Relaxed structures from a DFT study of these cases:
- a 2-atom Ru cluster on β-Si3N4(10-10) with 4.5 NH2 and 4.5 NH per nm²
- a single Ru adatom on β-Si3N4(10-10) with 4.5 NH2 and 4.5 NH per nm²
- a 3-atom Ru cluster on β-Si3N4(10-10) with 4.5 NH2 and 4.5 NH per nm²
- a 4-atom Ru cluster on β-Si3N4(10-10) with 4.5 NH2 and 4.5 NH per nm²
- a 5-atom Ru cluster on β-Si3N4(10-10) with 4.5 NH2 and 4.5 NH per nm²
- a 6-atom Ru cluster on β-Si3N4(10-10) with 4.5 NH2 and 4.5 NH per nm²

They can include metastable forms and reference structures, such as a clean host or a free molecule. Learned potentials proposed many of the starting structures, and made any amorphous part.

A slab (H30N54Ru2Si36, net moment 4 μB), relaxed in PBEsol with the first 48 atoms held:
122
Lattice="11.5584 0 0 -1.5723 11.451 0 0 0 27.6" pbc="T T F"
H 10.956 0.417 2
H 8.768 2.326 2
H 6.58 4.234 2
H 4.391 6.142 2
H 2.203 8.051 2
H 0.014 9.96 2
H 4.838 0.961 3.159
H 2.649 2.87 3.159
H 0.461 4.778 3.159
H 9.831 6.686 3.159
H 7.642 8.595 3.159
H 5.454 10.504 3.159
Si 10.872 0.317 3.477
Si 8.683 2.225 3.477
Si 6.495 4.134 3.477
Si 4.306 6.042 3.477
Si 2.118 7.951 3.477
Si -0.071 9.859 3.477
N 5.232 0.477 3.956
N 9.247 0.663 3.975
N 3.044 2.386 3.956
N 7.058 2.571 3.975
N 0.855 4.294 3.956
N 4.87 4.48 3.975
N 10.225 6.203 3.956
N 2.681 6.388 3.975
N 8.037 8.111 3.956
N 0.493 8.297 3.975
N 5.848 10.02 3.956
N 9.863 10.205 3.975
N 0.355 1.511 4.179
N 9.725 3.42 4.179
N 7.536 5.328 4.179
N 5.348 7.237 4.179
N 3.159 9.145 4.179
N 0.971 11.054 4.179
Si 1.998 1.186 4.629
Si -0.19 3.095 4.629
Si 9.18 5.004 4.629
Si 6.991 6.912 4.629
Si 4.803 8.82 4.629
Si 2.614 10.729 4.629
Si 6.138 1.516 4.997
Si 3.95 3.425 4.997
Si 1.761 5.333 4.997
Si -0.427 7.242 4.997
Si 8.943 9.15 4.997
Si 6.754 11.059 4.997
N 2.879 4.418 5.945
N 0.689 6.318 5.944
N 7.256 0.606 5.953
N 5.067 2.516 5.953
N 10.062 8.235 5.954
N 7.867 10.145 5.952
N 2.127 1.277 6.367
N -0.054 3.203 6.368
N 9.289 5.083 6.358
N 7.103 6.995 6.362
N 4.935 8.914 6.367
N 2.741 10.819 6.372
Si 3.264 0.387 7.327
Si 1.07 2.289 7.325
Si 10.435 4.199 7.326
Si 8.244 6.091 7.321
Si 6.063 8.002 7.328
Si 3.881 9.918 7.324
Si 7.392 0.756 7.684
Si 5.205 2.661 7.684
Si 3.019 4.556 7.669
Si 0.821 6.459 7.667
Si 10.191 8.366 7.69
Si 8 10.29 7.679
N 2.469 6.139 8.122
N 0.303 8.055 8.12
N 9.647 9.967 8.134
N 9.03 0.422 8.165
N 6.84 2.333 8.162
N 4.652 4.242 8.164
N 4.186 1.433 8.342
N 2.009 3.333 8.307
N -0.218 5.27 8.305
N 9.137 7.173 8.298
N 6.949 9.09 8.334
N 4.776 10.992 8.342
N 0.182 1.256 8.415
N 9.546 3.165 8.405
N 7.355 5.071 8.416
N 5.168 6.984 8.431
N 2.991 8.883 8.416
N 0.796 10.807 8.431
Si 1.342 9.223 8.835
Si 10.1 1.591 8.879
Si 7.915 3.492 8.893
Si 5.726 5.396 8.888
Si 3.52 7.29 8.851
Si -0.853 11.12 8.851
H 4.685 0.889 9.055
H 5.238 10.472 9.094
H 2.306 2.927 9.193
H 7.294 8.663 9.198
H -0.469 5.348 9.297
H 9.222 6.994 9.318
N 10.055 1.329 10.601
N 7.873 3.211 10.603
N 5.682 5.117 10.599
N 3.237 7.075 10.561
N 1.208 9.073 10.609
N -1.003 10.872 10.607
H 2.732 6.24 10.854
H 1.838 8.285 10.891
H 9.635 11.292 10.885
H 9.108 1.543 10.953
H 6.943 3.452 10.972
H 4.768 5.17 11.046
H 10.686 1.972 11.092
H 8.552 3.803 11.1
H 6.362 5.659 11.141
Ru -0.821 8.715 11.098
H 1.571 9.913 11.079
H -0.294 11.401 11.13
H 3.952 7.335 11.239
Ru 9.96 6.842 11.76

A slab (H30N54Ru2Si36, net moment 4 μB), relaxed in rev-vdW-DF2 with the first 48 atoms held:
122
Lattice="11.5584 0 0 -1.5723 11.451 0 0 0 27.6" pbc="T T F"
H 10.956 0.417 2
H 8.768 2.326 2
H 6.58 4.234 2
H 4.391 6.142 2
H 2.203 8.051 2
H 0.014 9.96 2
H 4.838 0.961 3.159
H 2.649 2.87 3.159
H 0.461 4.778 3.159
H 9.831 6.686 3.159
H 7.642 8.595 3.159
H 5.454 10.504 3.159
Si 10.872 0.317 3.477
Si 8.683 2.225 3.477
Si 6.495 4.134 3.477
Si 4.306 6.042 3.477
Si 2.118 7.951 3.477
Si -0.071 9.859 3.477
N 5.232 0.477 3.956
N 9.247 0.663 3.975
N 3.044 2.386 3.956
N 7.058 2.571 3.975
N 0.855 4.294 3.956
N 4.87 4.48 3.975
N 10.225 6.203 3.956
N 2.681 6.388 3.975
N 8.037 8.111 3.956
N 0.493 8.297 3.975
N 5.848 10.02 3.956
N 9.863 10.205 3.975
N 0.355 1.511 4.179
N 9.725 3.42 4.179
N 7.536 5.328 4.179
N 5.348 7.237 4.179
N 3.159 9.145 4.179
N 0.971 11.054 4.179
Si 1.998 1.186 4.629
Si -0.19 3.095 4.629
Si 9.18 5.004 4.629
Si 6.991 6.912 4.629
Si 4.803 8.82 4.629
Si 2.614 10.729 4.629
Si 6.138 1.516 4.997
Si 3.95 3.425 4.997
Si 1.761 5.333 4.997
Si -0.427 7.242 4.997
Si 8.943 9.15 4.997
Si 6.754 11.059 4.997
N 0.689 6.319 5.949
N 7.254 0.603 5.958
N 5.065 2.512 5.957
N 2.876 4.413 5.951
N 10.062 8.236 5.957
N 7.868 10.145 5.956
N 2.123 1.277 6.372
N -0.065 3.194 6.37
N 9.287 5.084 6.363
N 7.103 6.994 6.368
N 4.931 8.911 6.371
N 2.737 10.816 6.375
Si 3.267 0.391 7.334
Si 1.07 2.292 7.332
Si 10.435 4.199 7.334
Si 8.247 6.096 7.332
Si 6.066 8.007 7.337
Si 3.885 9.922 7.332
Si 7.401 0.766 7.69
Si 5.216 2.673 7.688
Si 3.027 4.569 7.675
Si 0.83 6.471 7.675
Si 10.2 8.379 7.693
Si 8.011 10.3 7.686
N 2.481 6.155 8.127
N 0.314 8.072 8.127
N 9.663 9.981 8.14
N 9.044 0.437 8.165
N 6.855 2.35 8.16
N 4.667 4.259 8.159
N 4.181 1.455 8.331
N 1.997 3.357 8.305
N -0.214 5.28 8.306
N 9.15 7.181 8.307
N 6.965 9.095 8.332
N 4.783 11.003 8.334
N 0.193 1.273 8.45
N 9.556 3.179 8.438
N 7.366 5.086 8.447
N 3.004 8.898 8.447
N 5.18 7 8.461
N 0.809 10.822 8.458
Si 10.105 1.6 8.905
Si 7.921 3.501 8.917
Si 5.732 5.407 8.91
Si 3.529 7.299 8.878
Si 1.354 9.235 8.853
Si -0.843 11.133 8.876
H 4.522 1.02 9.188
H 7.247 8.709 9.235
H 5.12 10.569 9.194
H 2.124 3.078 9.276
H -0.407 5.301 9.314
H 9.24 6.982 9.316
N 10.044 1.315 10.625
N 7.856 3.196 10.625
N 5.661 5.106 10.62
N 3.252 7.056 10.581
N 1.208 9.087 10.634
N -0.989 10.858 10.629
H 2.684 6.268 10.89
H 1.824 8.31 10.94
H 9.648 11.242 10.92
H 9.096 1.49 10.981
H 6.926 3.405 10.999
H 4.739 5.152 11.048
H 10.664 1.943 11.148
H 1.558 9.93 11.107
H 8.53 3.762 11.154
H 6.329 5.63 11.191
Ru -0.803 8.65 11.199
H -0.293 11.391 11.166
H 3.937 7.331 11.281
Ru 10.236 6.671 11.852

A slab (H30N54Ru2Si36, net moment 4 μB), relaxed in PBEsol with the first 48 atoms held:
122
Lattice="11.5584 0 0 -1.5723 11.451 0 0 0 27.6" pbc="T T F"
H 10.956 0.417 2
H 8.768 2.326 2
H 6.58 4.234 2
H 4.391 6.142 2
H 2.203 8.051 2
H 0.014 9.96 2
H 4.838 0.961 3.159
H 2.649 2.87 3.159
H 0.461 4.778 3.159
H 9.831 6.686 3.159
H 7.642 8.595 3.159
H 5.454 10.504 3.159
Si 10.872 0.317 3.477
Si 8.683 2.225 3.477
Si 6.495 4.134 3.477
Si 4.306 6.042 3.477
Si 2.118 7.951 3.477
Si -0.071 9.859 3.477
N 5.232 0.477 3.956
N 9.247 0.663 3.975
N 3.044 2.386 3.956
N 7.058 2.571 3.975
N 0.855 4.294 3.956
N 4.87 4.48 3.975
N 10.225 6.203 3.956
N 2.681 6.388 3.975
N 8.037 8.111 3.956
N 0.493 8.297 3.975
N 5.848 10.02 3.956
N 9.863 10.205 3.975
N 0.355 1.511 4.179
N 9.725 3.42 4.179
N 7.536 5.328 4.179
N 5.348 7.237 4.179
N 3.159 9.145 4.179
N 0.971 11.054 4.179
Si 1.998 1.186 4.629
Si -0.19 3.095 4.629
Si 9.18 5.004 4.629
Si 6.991 6.912 4.629
Si 4.803 8.82 4.629
Si 2.614 10.729 4.629
Si 6.138 1.516 4.997
Si 3.95 3.425 4.997
Si 1.761 5.333 4.997
Si -0.427 7.242 4.997
Si 8.943 9.15 4.997
Si 6.754 11.059 4.997
N 7.255 0.598 5.934
N 5.067 2.507 5.941
N 2.881 4.414 5.958
N 0.691 6.323 5.961
N 10.059 8.234 5.96
N 7.868 10.138 5.952
N 2.113 1.3 6.369
N -0.094 3.183 6.365
N 9.28 5.078 6.363
N 7.104 6.993 6.361
N 4.935 8.927 6.361
N 2.76 10.87 6.37
Si 3.229 0.363 7.32
Si 1.033 2.274 7.328
Si 10.404 4.171 7.331
Si 8.221 6.07 7.328
Si 6.039 7.98 7.319
Si 3.834 9.887 7.304
Si 7.402 0.755 7.646
Si 5.211 2.682 7.659
Si 3.022 4.564 7.692
Si 0.815 6.465 7.698
Si 10.182 8.372 7.698
Si 8.004 10.278 7.678
N 9.018 0.41 8.122
N 6.843 2.32 8.078
N 4.665 4.237 8.161
N 2.447 6.12 8.193
N 0.254 8.037 8.194
N 9.624 9.954 8.182
N 2.015 3.295 8.328
N -0.213 5.228 8.306
N 9.113 7.171 8.302
N 2.937 8.846 8.329
N 6.901 9.106 8.324
N 4.796 10.951 8.347
N 0.142 1.26 8.423
N 4.164 1.441 8.367
N 7.351 5.045 8.424
N 5.144 6.962 8.385
N 0.751 10.779 8.358
N 9.529 3.162 8.458
H 5.476 10.295 8.801
Si 10.06 1.562 8.899
H 3.446 1.979 8.893
Si 7.87 3.463 8.896
Si 5.726 5.419 8.947
Si 3.523 7.301 8.891
Si 1.336 9.218 8.891
Si -0.86 11.125 8.899
H 1.595 3.511 9.233
H 7.141 8.736 9.246
H -0.423 5.234 9.302
H 9.104 6.992 9.306
Ru 5.307 0.331 9.98
N 7.556 3.158 10.55
N 9.919 1.162 10.573
N 5.721 5.412 10.646
N 3.484 7.128 10.603
N 1.335 8.998 10.599
N -0.86 10.875 10.606
H 7.031 2.295 10.793
H 8.973 0.906 10.881
H 6.16 4.578 11.05
H 2.562 7.423 10.964
H 0.421 9.243 11.004
H 2.059 9.593 11.043
H 9.804 11.181 11.013
H 4.828 5.678 11.077
H 4.181 7.725 11.066
H -0.087 11.338 11.094
H 10.345 1.782 11.263
H 8.181 3.45 11.298
Ru 4.325 11.289 11.968

A slab (H30N54Ru2Si36, net moment 4 μB), relaxed in rev-vdW-DF2 with the first 48 atoms held:
122
Lattice="11.5584 0 0 -1.5723 11.451 0 0 0 27.6" pbc="T T F"
H 10.956 0.417 2
H 8.768 2.326 2
H 6.58 4.234 2
H 4.391 6.142 2
H 2.203 8.051 2
H 0.014 9.96 2
H 4.838 0.961 3.159
H 2.649 2.87 3.159
H 0.461 4.778 3.159
H 9.831 6.686 3.159
H 7.642 8.595 3.159
H 5.454 10.504 3.159
Si 10.872 0.317 3.477
Si 8.683 2.225 3.477
Si 6.495 4.134 3.477
Si 4.306 6.042 3.477
Si 2.118 7.951 3.477
Si -0.071 9.859 3.477
N 5.232 0.477 3.956
N 9.247 0.663 3.975
N 3.044 2.386 3.956
N 7.058 2.571 3.975
N 0.855 4.294 3.956
N 4.87 4.48 3.975
N 10.225 6.203 3.956
N 2.681 6.388 3.975
N 8.037 8.111 3.956
N 0.493 8.297 3.975
N 5.848 10.02 3.956
N 9.863 10.205 3.975
N 0.355 1.511 4.179
N 9.725 3.42 4.179
N 7.536 5.328 4.179
N 5.348 7.237 4.179
N 3.159 9.145 4.179
N 0.971 11.054 4.179
Si 1.998 1.186 4.629
Si -0.19 3.095 4.629
Si 9.18 5.004 4.629
Si 6.991 6.912 4.629
Si 4.803 8.82 4.629
Si 2.614 10.729 4.629
Si 6.138 1.516 4.997
Si 3.95 3.425 4.997
Si 1.761 5.333 4.997
Si -0.427 7.242 4.997
Si 8.943 9.15 4.997
Si 6.754 11.059 4.997
N 7.252 0.595 5.94
N 5.067 2.506 5.947
N 2.882 4.414 5.961
N 0.689 6.321 5.961
N 10.057 8.232 5.962
N 7.866 10.137 5.956
N 2.112 1.297 6.373
N -0.092 3.184 6.368
N 9.277 5.079 6.366
N 7.097 6.989 6.365
N 4.93 8.924 6.367
N 2.755 10.865 6.376
Si 3.229 0.364 7.331
Si 1.033 2.275 7.337
Si 10.405 4.173 7.336
Si 8.219 6.071 7.335
Si 6.038 7.979 7.329
Si 3.833 9.885 7.314
Si 7.404 0.76 7.654
Si 5.212 2.685 7.67
Si 3.023 4.567 7.699
Si 0.817 6.468 7.7
Si 10.184 8.375 7.702
Si 8.006 10.279 7.687
N 9.02 0.413 8.134
N 6.846 2.325 8.097
N 4.667 4.241 8.176
N 2.452 6.128 8.189
N 0.259 8.043 8.187
N 9.631 9.959 8.188
N 2.009 3.305 8.334
N -0.213 5.232 8.314
N 9.123 7.167 8.309
N 6.914 9.098 8.326
N 0.146 1.262 8.439
N 4.17 1.439 8.374
N 7.353 5.051 8.443
N 5.146 6.967 8.409
N 2.944 8.857 8.364
N 0.76 10.786 8.39
N 4.78 10.967 8.361
N 9.533 3.163 8.463
Si 10.064 1.566 8.915
H 3.476 1.946 8.947
Si 7.879 3.469 8.911
Si 3.522 7.301 8.91
Si 1.333 9.214 8.91
H 5.423 10.334 8.875
Si -0.857 11.128 8.921
Si 5.728 5.421 8.969
H 1.601 3.51 9.247
H -0.451 5.267 9.303
H 9.061 7.036 9.318
H 7.096 8.775 9.278
Ru 5.326 0.321 10.068
N 9.924 1.168 10.592
N 7.603 3.168 10.574
N 3.472 7.088 10.62
N 1.304 8.953 10.615
N -0.864 10.866 10.629
N 5.732 5.403 10.675
H 8.985 0.925 10.919
H 7.085 2.32 10.85
H 2.548 7.326 10.997
H 0.386 9.152 11.023
H 6.207 4.596 11.083
H 4.843 5.625 11.122
H 4.16 7.664 11.118
H 2.015 9.513 11.111
H 9.807 11.143 11.057
H -0.087 11.298 11.135
H 10.384 1.766 11.278
H 8.252 3.468 11.297
Ru 4.505 11.135 11.979

A slab (H30N54Ru3Si36, net moment 8 μB), relaxed in r2SCAN+rVV10 with the first 48 atoms held:
123
Lattice="11.5584 0 0 -1.5723 11.451 0 0 0 27.6" pbc="T T F"
H 10.956 0.417 2
H 8.768 2.326 2
H 6.58 4.234 2
H 4.391 6.142 2
H 2.203 8.051 2
H 0.014 9.96 2
H 4.838 0.961 3.159
H 2.649 2.87 3.159
H 0.461 4.778 3.159
H 9.831 6.686 3.159
H 7.642 8.595 3.159
H 5.454 10.504 3.159
Si 10.872 0.317 3.477
Si 8.683 2.225 3.477
Si 6.495 4.134 3.477
Si 4.306 6.042 3.477
Si 2.118 7.951 3.477
Si -0.071 9.859 3.477
N 5.232 0.477 3.956
N 9.247 0.663 3.975
N 3.044 2.386 3.956
N 7.058 2.571 3.975
N 0.855 4.294 3.956
N 4.87 4.48 3.975
N 10.225 6.203 3.956
N 2.681 6.388 3.975
N 8.037 8.111 3.956
N 0.493 8.297 3.975
N 5.848 10.02 3.956
N 9.863 10.205 3.975
N 0.355 1.511 4.179
N 9.725 3.42 4.179
N 7.536 5.328 4.179
N 5.348 7.237 4.179
N 3.159 9.145 4.179
N 0.971 11.054 4.179
Si 1.998 1.186 4.629
Si -0.19 3.095 4.629
Si 9.18 5.004 4.629
Si 6.991 6.912 4.629
Si 4.803 8.82 4.629
Si 2.614 10.729 4.629
Si 6.138 1.516 4.997
Si 3.95 3.425 4.997
Si 1.761 5.333 4.997
Si -0.427 7.242 4.997
Si 8.943 9.15 4.997
Si 6.754 11.059 4.997
N 7.256 0.598 5.945
N 5.063 2.509 5.946
N 2.876 4.42 5.947
N 0.687 6.329 5.946
N 10.058 8.231 5.94
N 7.869 10.136 5.94
N 2.122 1.275 6.359
N -0.067 3.183 6.364
N 9.305 5.093 6.361
N 7.117 7.01 6.359
N 4.913 8.902 6.352
N 2.724 10.811 6.355
Si 3.251 0.363 7.313
Si 1.07 2.276 7.31
Si 10.44 4.197 7.312
Si 8.245 6.1 7.31
Si 6.049 8.005 7.31
Si 3.858 9.902 7.306
Si 7.38 0.727 7.671
Si 5.191 2.647 7.67
Si 3.009 4.564 7.673
Si 0.824 6.476 7.672
Si 10.195 8.371 7.66
Si 7.998 10.273 7.66
N 9.04 0.411 8.129
N 6.84 2.322 8.122
N 4.647 4.231 8.15
N 2.456 6.142 8.144
N 0.268 8.054 8.149
N 9.642 9.95 8.113
N 4.148 1.445 8.297
N 1.963 3.354 8.31
N -0.208 5.257 8.307
N 9.171 7.157 8.283
N 6.961 9.077 8.276
N 4.765 10.978 8.267
N 0.177 1.241 8.39
N 9.545 3.166 8.405
N 7.355 5.068 8.392
N 5.159 6.974 8.382
N 2.968 8.879 8.388
N 0.779 10.793 8.395
Si 10.094 1.585 8.811
Si 7.897 3.485 8.813
Si -0.862 11.103 8.825
Si 5.714 5.402 8.852
Si 3.528 7.303 8.86
Si 1.342 9.213 8.859
H 0.172 4.8 9.126
H 4.362 1.124 9.238
H 2.312 2.917 9.153
H 9.362 6.832 9.219
H 6.802 9.064 9.279
H 4.769 10.843 9.279
N -1.114 10.887 10.527
N 9.941 1.452 10.572
N 7.761 3.235 10.562
N 5.684 5.146 10.565
N 3.483 7.02 10.562
N 1.31 8.952 10.565
H 10.537 0.671 10.876
H 6.854 3.628 10.853
H 4.753 5.296 10.943
H 2.566 7.221 10.949
H 9.943 10.073 10.851
H 10.301 2.278 11.043
H 0.423 9.052 11.032
H 8.464 3.753 11.085
H 6.303 5.777 11.066
H 4.155 7.579 11.08
H 2.027 9.447 11.087
Ru 7.812 1.065 11.158
H -0.423 11.191 11.197
Ru 5.685 0.385 11.832
Ru 5.957 10.303 11.837

A slab (H30N54Ru3Si36, net moment 6 μB), relaxed in r2SCAN+rVV10 with the first 48 atoms held:
123
Lattice="11.5584 0 0 -1.5723 11.451 0 0 0 27.6" pbc="T T F"
H 10.956 0.417 2
H 8.768 2.326 2
H 6.58 4.234 2
H 4.391 6.142 2
H 2.203 8.051 2
H 0.014 9.96 2
H 4.838 0.961 3.159
H 2.649 2.87 3.159
H 0.461 4.778 3.159
H 9.831 6.686 3.159
H 7.642 8.595 3.159
H 5.454 10.504 3.159
Si 10.872 0.317 3.477
Si 8.683 2.225 3.477
Si 6.495 4.134 3.477
Si 4.306 6.042 3.477
Si 2.118 7.951 3.477
Si -0.071 9.859 3.477
N 5.232 0.477 3.956
N 9.247 0.663 3.975
N 3.044 2.386 3.956
N 7.058 2.571 3.975
N 0.855 4.294 3.956
N 4.87 4.48 3.975
N 10.225 6.203 3.956
N 2.681 6.388 3.975
N 8.037 8.111 3.956
N 0.493 8.297 3.975
N 5.848 10.02 3.956
N 9.863 10.205 3.975
N 0.355 1.511 4.179
N 9.725 3.42 4.179
N 7.536 5.328 4.179
N 5.348 7.237 4.179
N 3.159 9.145 4.179
N 0.971 11.054 4.179
Si 1.998 1.186 4.629
Si -0.19 3.095 4.629
Si 9.18 5.004 4.629
Si 6.991 6.912 4.629
Si 4.803 8.82 4.629
Si 2.614 10.729 4.629
Si 6.138 1.516 4.997
Si 3.95 3.425 4.997
Si 1.761 5.333 4.997
Si -0.427 7.242 4.997
Si 8.943 9.15 4.997
Si 6.754 11.059 4.997
N 2.872 4.412 5.948
N 0.69 6.325 5.93
N 10.065 8.238 5.939
N 7.871 10.133 5.949
N 7.253 0.595 5.951
N 5.065 2.507 5.954
N 2.107 1.273 6.355
N -0.073 3.196 6.361
N 9.313 5.126 6.371
N 7.087 7.001 6.356
N 4.9 8.907 6.356
N 2.723 10.815 6.351
Si 3.226 0.344 7.305
Si 1.04 2.259 7.307
Si 10.405 4.171 7.312
Si 8.209 6.086 7.308
Si 6.021 7.991 7.31
Si 3.833 9.892 7.311
Si 0.832 6.461 7.64
Si 7.371 0.725 7.68
Si 5.188 2.638 7.686
Si 3.006 4.547 7.673
Si 10.183 8.397 7.659
Si 8.004 10.265 7.677
N 2.448 6.128 8.124
N 0.247 8.008 8.117
N 9.007 0.376 8.153
N 6.828 2.305 8.173
N 4.629 4.216 8.165
N 9.644 9.955 8.17
N 4.123 1.434 8.283
N 1.929 3.354 8.303
N -0.194 5.222 8.33
N 9.138 7.169 8.292
N 6.974 9.036 8.282
N 4.756 10.962 8.281
N 0.13 1.24 8.364
N 9.508 3.132 8.362
N 7.309 5.054 8.359
N 5.129 6.973 8.389
N 2.94 8.874 8.397
N 0.762 10.751 8.352
Si 10.055 1.563 8.832
Si 7.891 3.507 8.86
H 0.415 4.6 8.87
Si 5.689 5.397 8.873
Si 3.497 7.294 8.867
Si 1.295 9.184 8.855
Si -0.843 11.147 8.89
H 8.598 7.515 9.088
H 2.184 2.977 9.207
H 4.155 1.223 9.27
H 6.79 9.021 9.276
H 4.667 10.86 9.281
Ru 10.392 6.307 10.076
N 9.799 1.418 10.53
N 1.06 8.892 10.509
N 7.806 3.399 10.611
N 5.678 5.157 10.572
N 3.416 6.98 10.554
N -0.797 11.206 10.591
H 0.302 8.274 10.831
H 9.64 0.509 10.935
H 8.127 2.481 10.912
H 6.85 3.595 10.919
H 2.486 7.056 10.949
H 4.779 5.359 10.996
H 0.092 0.3 11.086
H 6.415 5.658 11.075
H 4.064 7.489 11.142
H -0.512 10.382 11.097
H 10.251 2.055 11.175
H 1.551 9.357 11.256
Ru 9.038 4.981 11.572
Ru 9.409 7.143 12.037

A slab (H30N54Ru3Si36, net moment 6 μB), relaxed in r2SCAN+rVV10 with the first 48 atoms held:
123
Lattice="11.5584 0 0 -1.5723 11.451 0 0 0 27.6" pbc="T T F"
H 10.956 0.417 2
H 8.768 2.326 2
H 6.58 4.234 2
H 4.391 6.142 2
H 2.203 8.051 2
H 0.014 9.96 2
H 4.838 0.961 3.159
H 2.649 2.87 3.159
H 0.461 4.778 3.159
H 9.831 6.686 3.159
H 7.642 8.595 3.159
H 5.454 10.504 3.159
Si 10.872 0.317 3.477
Si 8.683 2.225 3.477
Si 6.495 4.134 3.477
Si 4.306 6.042 3.477
Si 2.118 7.951 3.477
Si -0.071 9.859 3.477
N 5.232 0.477 3.956
N 9.247 0.663 3.975
N 3.044 2.386 3.956
N 7.058 2.571 3.975
N 0.855 4.294 3.956
N 4.87 4.48 3.975
N 10.225 6.203 3.956
N 2.681 6.388 3.975
N 8.037 8.111 3.956
N 0.493 8.297 3.975
N 5.848 10.02 3.956
N 9.863 10.205 3.975
N 0.355 1.511 4.179
N 9.725 3.42 4.179
N 7.536 5.328 4.179
N 5.348 7.237 4.179
N 3.159 9.145 4.179
N 0.971 11.054 4.179
Si 1.998 1.186 4.629
Si -0.19 3.095 4.629
Si 9.18 5.004 4.629
Si 6.991 6.912 4.629
Si 4.803 8.82 4.629
Si 2.614 10.729 4.629
Si 6.138 1.516 4.997
Si 3.95 3.425 4.997
Si 1.761 5.333 4.997
Si -0.427 7.242 4.997
Si 8.943 9.15 4.997
Si 6.754 11.059 4.997
N 7.257 0.609 5.946
N 5.063 2.507 5.942
N 2.873 4.413 5.946
N 0.688 6.316 5.946
N 10.049 8.23 5.944
N 7.867 10.146 5.948
N 2.118 1.264 6.361
N -0.071 3.18 6.359
N 9.289 5.08 6.357
N 7.112 6.992 6.359
N 4.947 8.915 6.354
N 2.745 10.828 6.356
Si 3.222 0.328 7.318
Si 1.048 2.258 7.305
Si 10.426 4.182 7.309
Si 8.239 6.082 7.315
Si 6.047 7.982 7.306
Si 3.859 9.897 7.294
Si 7.369 0.728 7.672
Si 5.172 2.612 7.665
Si 2.986 4.529 7.67
Si 0.816 6.485 7.678
Si 10.21 8.359 7.674
Si 7.979 10.265 7.673
N 4.622 4.184 8.139
N 0.302 8.079 8.085
N 9.001 0.394 8.162
N 6.809 2.299 8.152
N 2.454 6.099 8.167
N 9.604 9.928 8.157
N 4.154 1.389 8.318
N 1.964 3.31 8.299
N -0.221 5.256 8.272
N 9.134 7.164 8.293
N 2.972 8.838 8.305
N 6.93 9.06 8.326
N 4.771 10.956 8.32
N 0.145 1.221 8.368
N 9.52 3.149 8.383
N 7.325 5.049 8.387
N 5.148 6.94 8.372
N 0.735 10.741 8.357
Si 10.076 1.568 8.839
Si 7.881 3.47 8.839
Si 5.677 5.362 8.824
Si 3.501 7.303 8.788
Si -0.867 11.091 8.793
Si 1.386 9.214 9.004
H 5.284 10.406 9.003
H 4.6 0.87 9.067
H 7.367 8.569 9.097
H 2.28 2.891 9.163
H 9.376 6.855 9.232
H -0.157 5.056 9.264
N 7.814 3.19 10.548
N 5.397 5.185 10.527
H 3.207 10.147 10.546
N 10.06 1.335 10.565
N 3.352 7.299 10.572
N 2.198 10.059 10.574
N -0.97 10.917 10.567
H 5.059 4.289 10.842
H 9.13 1.503 10.938
H 6.892 3.113 10.949
H 3.534 6.364 10.932
H 9.694 11.349 10.86
H 10.674 1.993 11.038
H 4.084 7.874 10.987
H 1.806 10.873 11.026
H -0.246 11.443 11.049
H 8.367 3.817 11.121
Ru 1.405 8.162 11.114
H 6.064 5.56 11.187
Ru -0.904 8.819 11.22
Ru -0.363 6.601 11.545
